Relaxed structures from a DFT study of C on Si's site at the antiphase boundary on (110) in SiC (F-43m)

They can include metastable forms and reference structures, such as a clean host or a free molecule. Learned potentials proposed many of the starting structures, and made any amorphous part.

A guest at one site (C177Si175), relaxed in r2SCAN:
352
Lattice="6.1609 -8.7129 0 6.1609 8.7129 0 0 0 34.0665" pbc="T T T"
Si 4.668 -6.345 0.671
C 7.701 -6.335 0.672
C 6.326 -5.36 0.678
Si 1.54 -1.978 0.672
Si 4.627 -1.983 0.672
Si 7.701 -1.975 0.672
Si 10.775 -1.983 0.672
C 3.084 -0.893 0.679
C 6.162 -0.886 0.678
C 9.241 -0.886 0.678
Si 4.574 2.368 0.671
Si 7.701 2.379 0.671
C 2.915 3.353 0.678
C 6.136 3.465 0.678
C 9.267 3.465 0.678
C 6.157 7.82 0.679
C 1.54 1.415 2.034
Si 6.175 -8.472 2.181
Si 3.087 -4.157 2.216
Si 6.196 -4.186 2.204
Si 9.206 -4.186 2.204
C 4.639 -3.089 2.187
C 7.701 -3.062 2.204
Si 3.066 0.241 2.181
Si 6.161 0.208 2.218
Si 9.241 0.208 2.218
C 4.622 1.293 2.203
C 7.701 1.295 2.204
C 10.78 1.293 2.203
Si 6.154 4.556 2.217
C 4.602 5.624 2.187
C 7.701 5.642 2.199
Si 4.622 -6.329 3.733
Si 7.701 -6.315 3.678
Si 1.54 -1.97 3.721
Si 4.623 -1.974 3.715
Si 7.701 -1.973 3.732
Si 10.779 -1.974 3.715
C 3.071 -0.871 3.74
Si 4.62 2.384 3.733
Si 7.701 2.384 3.735
C 6.17 7.842 3.74
C 6.161 -5.241 3.77
C 6.161 -0.886 3.767
C 9.241 -0.886 3.767
C 3.081 3.472 3.77
C 6.16 3.469 3.771
C 9.242 3.469 3.771
C 4.616 -3.056 5.237
C 7.701 -3.062 5.246
C 1.54 1.292 5.199
C 4.621 1.292 5.244
C 7.701 1.291 5.247
C 10.782 1.292 5.244
C 4.625 5.657 5.237
C 7.701 5.655 5.24
Si 6.161 -8.501 5.304
Si 3.079 -4.142 5.317
Si 6.159 -4.141 5.315
Si 9.243 -4.141 5.315
Si 3.08 0.212 5.304
Si 6.16 0.21 5.32
Si 9.242 0.21 5.32
Si 6.162 4.571 5.317
Si 7.701 -6.339 6.741
Si 4.62 -6.338 6.767
Si 1.54 -1.98 6.766
Si 4.618 -1.979 6.765
Si 7.701 -1.981 6.77
Si 10.784 -1.979 6.765
Si 4.621 2.375 6.767
Si 7.701 2.376 6.77
C 6.16 -5.243 6.893
C 3.079 -0.885 6.892
C 6.16 -0.888 6.9
C 9.242 -0.888 6.9
C 3.081 3.47 6.893
C 6.161 3.47 6.898
C 9.241 3.47 6.898
C 6.163 7.828 6.892
C 6.161 -4.558 8.382
C 3.08 -0.198 8.381
C 6.161 -0.2 8.386
C 9.241 -0.2 8.386
C 3.08 4.155 8.382
C 6.161 4.156 8.386
C 9.241 4.156 8.386
C 6.161 8.514 8.381
Si 4.62 -3.463 8.513
Si 7.701 -3.464 8.515
Si 1.54 0.895 8.503
Si 4.621 0.894 8.515
Si 7.701 0.894 8.517
Si 10.781 0.894 8.515
Si 4.621 5.25 8.513
Si 7.701 5.251 8.515
Si 6.161 -5.657 9.964
C 4.621 -2.382 10.04
C 7.701 -2.383 10.041
Si 3.08 -1.299 9.964
Si 6.161 -1.3 9.967
Si 9.241 -1.3 9.967
C 1.54 1.974 10.032
C 4.621 1.974 10.041
C 7.701 1.974 10.043
C 10.781 1.974 10.041
Si 3.081 3.056 9.964
Si 6.161 3.057 9.968
Si 9.241 3.057 9.968
C 4.621 6.331 10.04
C 7.701 6.332 10.041
Si 6.161 7.414 9.964
C 6.161 -4.561 11.519
C 3.08 -0.204 11.519
C 6.161 -0.204 11.521
C 9.241 -0.204 11.521
C 3.08 4.152 11.519
C 6.161 4.153 11.521
C 9.241 4.153 11.521
C 6.161 8.509 11.519
Si 4.621 -3.473 11.555
Si 7.701 -3.473 11.556
Si 1.54 0.884 11.551
Si 4.621 0.883 11.556
Si 7.701 0.883 11.557
Si 10.781 0.883 11.556
Si 4.621 5.24 11.555
Si 7.701 5.24 11.556
Si 6.161 -5.653 13.073
C 4.621 -2.385 13.09
C 7.701 -2.385 13.091
Si 3.08 -1.296 13.073
Si 6.161 -1.297 13.075
Si 9.241 -1.297 13.075
C 1.54 1.972 13.088
C 4.621 1.972 13.091
C 7.701 1.972 13.092
C 10.781 1.972 13.091
Si 3.081 3.06 13.073
Si 6.161 3.06 13.075
Si 9.241 3.06 13.075
C 4.621 6.328 13.09
C 7.701 6.329 13.091
Si 6.161 7.417 13.073
C 6.161 -4.562 14.619
Si 4.621 -3.472 14.626
Si 7.701 -3.472 14.627
C 3.081 -0.206 14.619
C 6.161 -0.206 14.62
C 9.241 -0.206 14.62
Si 1.54 0.884 14.625
Si 4.621 0.884 14.627
Si 7.701 0.884 14.627
Si 10.782 0.884 14.627
C 3.08 4.151 14.619
C 6.161 4.151 14.62
C 9.241 4.151 14.62
Si 4.621 5.241 14.626
Si 7.701 5.241 14.627
C 6.161 8.507 14.619
Si 6.161 -5.652 16.165
C 4.621 -2.385 16.166
C 7.701 -2.385 16.166
Si 3.08 -1.295 16.165
Si 6.161 -1.295 16.166
Si 9.241 -1.295 16.166
C 1.54 1.972 16.165
C 4.621 1.972 16.166
C 7.701 1.972 16.166
C 10.782 1.972 16.166
Si 3.081 3.061 16.165
Si 6.161 3.061 16.166
Si 9.241 3.061 16.166
C 4.621 6.328 16.166
C 7.701 6.329 16.166
Si 6.161 7.418 16.165
C 6.161 -4.562 17.711
Si 4.621 -3.472 17.705
Si 7.701 -3.472 17.705
C 3.081 -0.206 17.711
C 6.161 -0.206 17.711
C 9.241 -0.206 17.711
Si 1.54 0.884 17.705
Si 4.621 0.884 17.705
Si 7.701 0.884 17.705
Si 10.782 0.884 17.705
C 3.081 4.151 17.711
C 6.161 4.151 17.711
C 9.241 4.151 17.711
Si 4.621 5.241 17.705
Si 7.701 5.241 17.705
C 6.161 8.507 17.711
C 4.621 -2.385 19.241
C 7.701 -2.385 19.241
C 1.54 1.972 19.241
C 4.621 1.972 19.241
C 7.701 1.972 19.24
C 10.782 1.972 19.241
C 4.621 6.328 19.241
C 7.701 6.328 19.241
Si 6.161 -5.653 19.257
Si 3.08 -1.296 19.257
Si 6.161 -1.297 19.257
Si 9.241 -1.297 19.257
Si 3.081 3.06 19.257
Si 6.161 3.06 19.257
Si 9.241 3.06 19.257
Si 6.161 7.417 19.257
C 6.161 -4.561 20.812
Si 4.621 -3.473 20.776
Si 7.701 -3.473 20.776
C 3.081 -0.204 20.812
C 6.161 -0.204 20.811
C 9.241 -0.204 20.811
Si 1.54 0.883 20.777
Si 4.621 0.883 20.776
Si 7.701 0.883 20.775
Si 10.782 0.883 20.776
C 3.08 4.152 20.812
C 6.161 4.153 20.811
C 9.241 4.153 20.811
Si 4.621 5.24 20.776
Si 7.701 5.24 20.776
C 6.161 8.509 20.812
C 4.621 -2.382 22.291
C 7.701 -2.383 22.291
C 1.54 1.974 22.294
C 4.621 1.974 22.291
C 7.701 1.974 22.29
C 10.782 1.974 22.291
C 4.621 6.331 22.291
C 7.701 6.331 22.291
Si 6.161 -5.656 22.366
Si 3.081 -1.3 22.366
Si 6.161 -1.3 22.365
Si 9.241 -1.3 22.365
Si 3.081 3.056 22.366
Si 6.161 3.057 22.365
Si 9.241 3.057 22.365
Si 6.161 7.413 22.366
Si 4.62 -3.462 23.818
Si 7.701 -3.463 23.817
Si 1.54 0.894 23.822
Si 4.621 0.894 23.817
Si 7.701 0.894 23.816
Si 10.781 0.894 23.817
Si 4.621 5.251 23.818
Si 7.701 5.251 23.817
C 6.161 -4.557 23.949
C 3.081 -0.2 23.949
C 6.161 -0.2 23.947
C 9.241 -0.2 23.947
C 3.081 4.156 23.949
C 6.161 4.157 23.947
C 9.241 4.157 23.947
C 6.161 8.513 23.949
C 6.161 -5.244 25.437
C 3.08 -0.886 25.438
C 6.161 -0.887 25.434
C 9.241 -0.887 25.434
C 3.081 3.469 25.437
C 6.161 3.47 25.435
C 9.241 3.47 25.435
C 6.161 7.827 25.438
Si 4.62 -6.337 25.565
Si 7.701 -6.338 25.574
Si 1.54 -1.98 25.567
Si 4.62 -1.98 25.567
Si 7.701 -1.981 25.564
Si 10.782 -1.98 25.567
Si 4.621 2.376 25.565
Si 7.701 2.376 25.564
Si 6.161 -8.499 27.023
Si 3.08 -4.143 27.017
Si 6.161 -4.144 27.018
Si 9.241 -4.144 27.019
Si 3.08 0.214 27.022
Si 6.161 0.213 27.015
Si 9.241 0.213 27.015
Si 6.161 4.57 27.017
C 4.62 -3.061 27.093
C 7.701 -3.062 27.09
C 1.54 1.297 27.107
C 4.621 1.295 27.091
C 7.701 1.295 27.089
C 10.781 1.295 27.091
C 4.621 5.652 27.093
C 7.701 5.653 27.093
Si 4.62 -6.327 28.606
Si 7.701 -6.326 28.628
C 6.16 -5.239 28.574
Si 1.54 -1.969 28.608
Si 4.619 -1.969 28.608
Si 7.701 -1.971 28.603
Si 10.783 -1.969 28.608
C 3.079 -0.881 28.577
C 6.161 -0.884 28.568
C 9.241 -0.884 28.567
Si 4.621 2.386 28.606
Si 7.701 2.386 28.603
C 3.082 3.474 28.574
C 6.161 3.474 28.569
C 9.241 3.474 28.569
C 6.162 7.832 28.577
Si 6.161 -8.504 30.135
Si 3.079 -4.146 30.122
Si 6.159 -4.144 30.125
Si 9.243 -4.144 30.125
C 4.617 -3.054 30.144
C 7.701 -3.059 30.136
Si 3.08 0.209 30.135
Si 6.16 0.207 30.12
Si 9.242 0.207 30.12
C 4.621 1.295 30.138
C 7.701 1.294 30.135
C 10.782 1.295 30.138
Si 6.162 4.567 30.122
C 4.625 5.659 30.144
C 7.701 5.657 30.142
C 1.54 1.296 30.179
Si 4.622 -6.33 31.67
Si 7.701 -6.316 31.723
C 6.161 -5.24 31.662
Si 1.54 -1.97 31.681
Si 4.623 -1.974 31.687
Si 7.701 -1.974 31.67
Si 10.78 -1.974 31.687
C 3.07 -0.868 31.691
C 6.161 -0.884 31.664
C 9.241 -0.884 31.664
Si 4.62 2.383 31.67
Si 7.701 2.383 31.668
C 3.081 3.473 31.662
C 6.16 3.471 31.661
C 9.242 3.471 31.661
C 6.171 7.844 31.691
Si 6.175 -8.474 33.242
Si 3.087 -4.158 33.207
Si 6.196 -4.186 33.219
Si 9.207 -4.186 33.219
C 4.639 -3.088 33.22
C 7.701 -3.062 33.203
Si 3.066 0.239 33.242
Si 6.16 0.207 33.205
Si 9.242 0.207 33.205
C 4.622 1.293 33.204
C 7.701 1.294 33.203
C 10.78 1.293 33.204
Si 6.154 4.555 33.207
C 4.602 5.625 33.22
C 7.701 5.642 33.207
C 1.54 1.412 33.373

A guest at one site (C177Si175), relaxed in r2SCAN:
352
Lattice="6.1609 -8.7129 0 6.1609 8.7129 0 0 0 34.0665" pbc="T T T"
Si 4.621 -6.329 0.674
Si 7.701 -6.329 0.674
C 6.161 -5.239 0.681
Si 1.54 -1.973 0.674
Si 4.621 -1.973 0.674
Si 7.701 -1.973 0.674
Si 10.782 -1.973 0.674
C 3.081 -0.883 0.681
C 6.161 -0.883 0.681
C 9.242 -0.883 0.681
Si 4.621 2.383 0.674
Si 7.701 2.383 0.674
C 3.081 3.473 0.68
C 6.161 3.473 0.68
C 9.241 3.473 0.68
C 6.161 7.83 0.68
Si 6.161 -8.505 2.226
Si 3.081 -4.149 2.226
Si 6.161 -4.149 2.227
Si 9.242 -4.149 2.226
C 4.621 -3.061 2.21
C 7.701 -3.061 2.21
Si 3.081 0.208 2.226
Si 6.161 0.207 2.226
Si 9.242 0.208 2.226
C 1.54 1.296 2.21
C 4.621 1.296 2.209
C 7.701 1.296 2.209
C 10.782 1.296 2.21
Si 6.161 4.564 2.226
C 4.621 5.652 2.209
C 7.701 5.652 2.209
Si 4.621 -6.329 3.745
Si 7.701 -6.329 3.745
Si 1.54 -1.972 3.744
Si 4.621 -1.973 3.745
Si 7.701 -1.973 3.745
Si 10.782 -1.972 3.744
Si 4.621 2.384 3.744
Si 7.701 2.384 3.744
C 6.161 -5.241 3.783
C 3.081 -0.885 3.781
C 6.161 -0.885 3.78
C 9.242 -0.885 3.781
C 3.081 3.472 3.78
C 6.161 3.471 3.779
C 9.242 3.472 3.78
C 6.161 7.828 3.78
Si 6.161 -8.501 5.334
Si 3.081 -4.145 5.334
Si 6.161 -4.146 5.338
Si 9.242 -4.145 5.334
C 4.621 -3.064 5.261
C 7.701 -3.064 5.261
Si 3.081 0.211 5.335
Si 6.161 0.211 5.334
Si 9.242 0.211 5.335
C 1.54 1.294 5.261
C 4.621 1.293 5.259
C 7.701 1.293 5.259
C 10.782 1.294 5.261
Si 6.161 4.568 5.333
C 4.621 5.65 5.259
C 7.701 5.65 5.259
Si 4.62 -6.339 6.788
Si 7.702 -6.339 6.788
Si 1.541 -1.983 6.785
Si 4.621 -1.983 6.788
Si 7.701 -1.983 6.788
Si 10.782 -1.983 6.785
Si 4.621 2.373 6.785
Si 7.701 2.373 6.785
C 6.161 -5.246 6.924
C 3.081 -0.889 6.917
C 6.161 -0.889 6.916
C 9.242 -0.889 6.917
C 3.081 3.468 6.916
C 6.161 3.468 6.914
C 9.241 3.468 6.916
C 6.161 7.824 6.915
C 6.161 -4.558 8.417
C 3.081 -0.202 8.405
C 6.161 -0.203 8.404
C 9.241 -0.202 8.405
C 3.08 4.155 8.403
C 6.161 4.154 8.401
C 9.242 4.155 8.403
C 6.161 8.512 8.402
Si 4.621 -3.465 8.539
Si 7.701 -3.465 8.539
Si 1.541 0.893 8.535
Si 4.621 0.891 8.533
Si 7.701 0.891 8.533
Si 10.782 0.893 8.535
Si 4.621 5.248 8.532
Si 7.702 5.248 8.532
Si 6.161 -5.659 10.006
Si 3.082 -1.303 9.987
Si 6.161 -1.303 9.987
Si 9.24 -1.303 9.987
Si 3.081 3.055 9.985
Si 6.161 3.055 9.983
Si 9.241 3.055 9.985
Si 6.161 7.412 9.982
C 4.622 -2.386 10.066
C 7.7 -2.386 10.066
C 1.542 1.972 10.063
C 4.621 1.972 10.058
C 7.701 1.972 10.058
C 10.781 1.972 10.063
C 4.621 6.33 10.057
C 7.701 6.33 10.057
C 3.085 -0.21 11.543
C 6.161 -0.208 11.54
C 9.238 -0.21 11.543
C 3.081 4.153 11.536
C 6.161 4.154 11.533
C 9.242 4.153 11.536
C 6.161 8.508 11.535
C 6.161 -4.56 11.577
Si 4.622 -3.474 11.585
Si 7.701 -3.474 11.585
Si 1.542 0.879 11.575
Si 4.622 0.881 11.573
Si 7.7 0.881 11.573
Si 10.781 0.879 11.575
Si 4.62 5.24 11.57
Si 7.702 5.24 11.57
Si 6.161 -5.666 13.14
C 4.631 -2.4 13.13
C 7.691 -2.4 13.13
Si 3.079 -1.296 13.104
Si 6.161 -1.3 13.097
Si 9.244 -1.296 13.104
C 1.541 1.972 13.102
C 4.62 1.974 13.101
C 7.702 1.974 13.101
C 10.782 1.972 13.102
Si 3.08 3.061 13.086
Si 6.161 3.061 13.084
Si 9.243 3.061 13.086
C 4.621 6.329 13.104
C 7.701 6.329 13.104
Si 6.161 7.417 13.086
C 3.062 -0.178 14.643
C 6.161 -0.196 14.63
C 9.26 -0.178 14.643
Si 1.506 0.921 14.65
Si 4.615 0.892 14.637
Si 7.708 0.892 14.637
Si 10.817 0.921 14.65
C 3.082 4.154 14.627
C 6.161 4.152 14.626
C 9.241 4.153 14.627
Si 4.621 5.241 14.635
Si 7.702 5.241 14.635
C 6.161 8.508 14.626
Si 4.635 -3.504 14.672
Si 7.688 -3.504 14.672
C 6.161 -4.675 14.797
C 4.787 -6.621 16.168
C 7.536 -6.621 16.168
C 6.161 -5.649 16.168
C 4.616 -2.374 16.168
C 7.706 -2.374 16.168
Si 3.074 -1.286 16.168
Si 6.161 -1.29 16.168
Si 9.248 -1.286 16.168
C 4.596 1.981 16.168
C 7.727 1.981 16.168
Si 3.033 3.076 16.168
Si 6.161 3.066 16.168
Si 9.289 3.076 16.168
C 4.622 6.331 16.168
C 7.701 6.331 16.168
Si 6.161 7.419 16.168
C 6.161 -4.675 17.539
Si 4.635 -3.504 17.664
Si 7.688 -3.504 17.664
C 3.062 -0.178 17.693
C 6.161 -0.196 17.706
C 9.26 -0.178 17.693
Si 1.506 0.921 17.686
Si 4.615 0.892 17.699
Si 7.708 0.892 17.699
Si 10.817 0.921 17.686
C 3.082 4.153 17.709
C 6.161 4.152 17.71
C 9.241 4.153 17.709
Si 4.621 5.24 17.701
Si 7.702 5.24 17.701
C 6.161 8.508 17.71
Si 6.161 -5.666 19.196
C 4.631 -2.4 19.206
C 7.691 -2.4 19.206
Si 3.079 -1.296 19.232
Si 6.161 -1.3 19.239
Si 9.244 -1.296 19.232
C 1.541 1.972 19.234
C 4.62 1.974 19.235
C 7.702 1.974 19.235
C 10.782 1.972 19.234
Si 3.08 3.06 19.25
Si 9.243 3.06 19.25
C 4.621 6.329 19.232
C 7.701 6.329 19.232
Si 6.161 7.417 19.25
Si 6.161 3.06 19.252
C 6.161 -4.56 20.759
Si 4.622 -3.474 20.751
Si 7.701 -3.474 20.751
C 3.085 -0.21 20.793
C 6.161 -0.208 20.796
C 9.238 -0.21 20.793
Si 1.542 0.879 20.761
Si 4.622 0.881 20.763
Si 7.7 0.881 20.763
Si 10.781 0.879 20.761
C 3.081 4.153 20.8
C 6.161 4.154 20.803
C 9.242 4.153 20.8
Si 4.62 5.24 20.765
Si 7.702 5.24 20.765
C 6.161 8.507 20.801
Si 6.161 -5.659 22.33
C 4.622 -2.386 22.27
C 7.7 -2.386 22.27
Si 3.082 -1.304 22.349
Si 6.161 -1.303 22.349
Si 9.24 -1.304 22.349
C 1.542 1.972 22.273
C 4.621 1.972 22.278
C 7.701 1.972 22.278
C 10.781 1.972 22.273
C 4.621 6.33 22.279
C 7.701 6.33 22.279
Si 3.081 3.055 22.351
Si 6.161 3.055 22.353
Si 9.241 3.055 22.351
Si 6.161 7.412 22.354
Si 4.621 -3.465 23.797
Si 7.701 -3.465 23.797
Si 1.541 0.892 23.801
Si 4.621 0.891 23.803
Si 7.701 0.891 23.803
Si 10.782 0.892 23.801
Si 4.621 5.248 23.804
Si 7.702 5.248 23.804
C 6.161 -4.558 23.919
C 3.081 -0.202 23.93
C 6.161 -0.203 23.932
C 9.241 -0.202 23.931
C 3.08 4.154 23.933
C 6.161 4.154 23.935
C 9.242 4.154 23.933
C 6.161 8.512 23.934
C 6.161 -5.246 25.412
C 3.081 -0.889 25.419
C 6.161 -0.889 25.42
C 9.241 -0.889 25.419
C 3.081 3.468 25.42
C 6.161 3.467 25.422
C 9.241 3.468 25.42
C 6.161 7.824 25.421
Si 4.62 -6.339 25.548
Si 7.702 -6.339 25.548
Si 4.621 -1.983 25.548
Si 7.701 -1.984 25.548
Si 1.54 -1.983 25.551
Si 10.782 -1.983 25.551
Si 4.621 2.373 25.551
Si 7.701 2.373 25.551
Si 6.161 -8.502 27.002
Si 3.08 -4.146 27.002
Si 6.161 -4.146 26.998
Si 9.242 -4.146 27.002
Si 3.081 0.211 27.001
Si 6.161 0.211 27.002
Si 9.242 0.211 27.001
Si 6.161 4.567 27.003
C 4.621 -3.064 27.075
C 7.701 -3.064 27.075
C 1.54 1.294 27.075
C 4.621 1.293 27.077
C 7.701 1.293 27.077
C 10.782 1.294 27.075
C 4.621 5.65 27.077
C 7.701 5.65 27.077
Si 4.621 -6.329 28.591
Si 7.701 -6.329 28.591
C 6.161 -5.241 28.553
Si 1.54 -1.972 28.592
Si 4.621 -1.973 28.591
Si 7.701 -1.973 28.591
Si 10.782 -1.972 28.592
C 3.081 -0.885 28.555
C 6.161 -0.885 28.556
C 9.242 -0.885 28.555
Si 4.621 2.384 28.592
Si 7.701 2.384 28.592
C 3.081 3.472 28.556
C 6.161 3.471 28.557
C 9.241 3.472 28.556
C 6.161 7.828 28.556
Si 6.161 -8.505 30.11
Si 3.081 -4.149 30.11
Si 6.161 -4.149 30.109
Si 9.242 -4.149 30.11
C 4.621 -3.061 30.126
C 7.701 -3.061 30.126
Si 3.081 0.208 30.11
Si 6.161 0.207 30.11
Si 9.241 0.208 30.11
C 1.54 1.296 30.126
C 4.621 1.296 30.127
C 7.701 1.296 30.127
C 10.782 1.296 30.126
Si 6.161 4.564 30.11
C 4.621 5.652 30.127
C 7.701 5.652 30.127
Si 4.621 -6.329 31.662
Si 7.701 -6.329 31.662
C 6.161 -5.24 31.655
Si 1.54 -1.973 31.662
Si 4.621 -1.973 31.662
Si 7.701 -1.973 31.662
Si 10.782 -1.973 31.662
C 3.081 -0.883 31.655
C 6.161 -0.883 31.655
C 9.242 -0.883 31.655
Si 4.621 2.383 31.662
Si 7.701 2.383 31.662
C 3.081 3.473 31.656
C 6.161 3.473 31.656
C 9.241 3.473 31.656
C 6.161 7.83 31.656
Si 6.161 -8.506 33.201
Si 3.081 -4.15 33.201
Si 6.161 -4.15 33.201
Si 9.242 -4.15 33.201
C 4.621 -3.061 33.201
C 7.701 -3.061 33.201
Si 3.081 0.207 33.201
Si 6.161 0.206 33.201
Si 9.242 0.207 33.201
C 1.54 1.296 33.201
C 4.621 1.296 33.201
C 7.701 1.296 33.201
C 10.782 1.296 33.201
Si 6.161 4.563 33.201
C 4.621 5.652 33.201
C 7.701 5.652 33.201
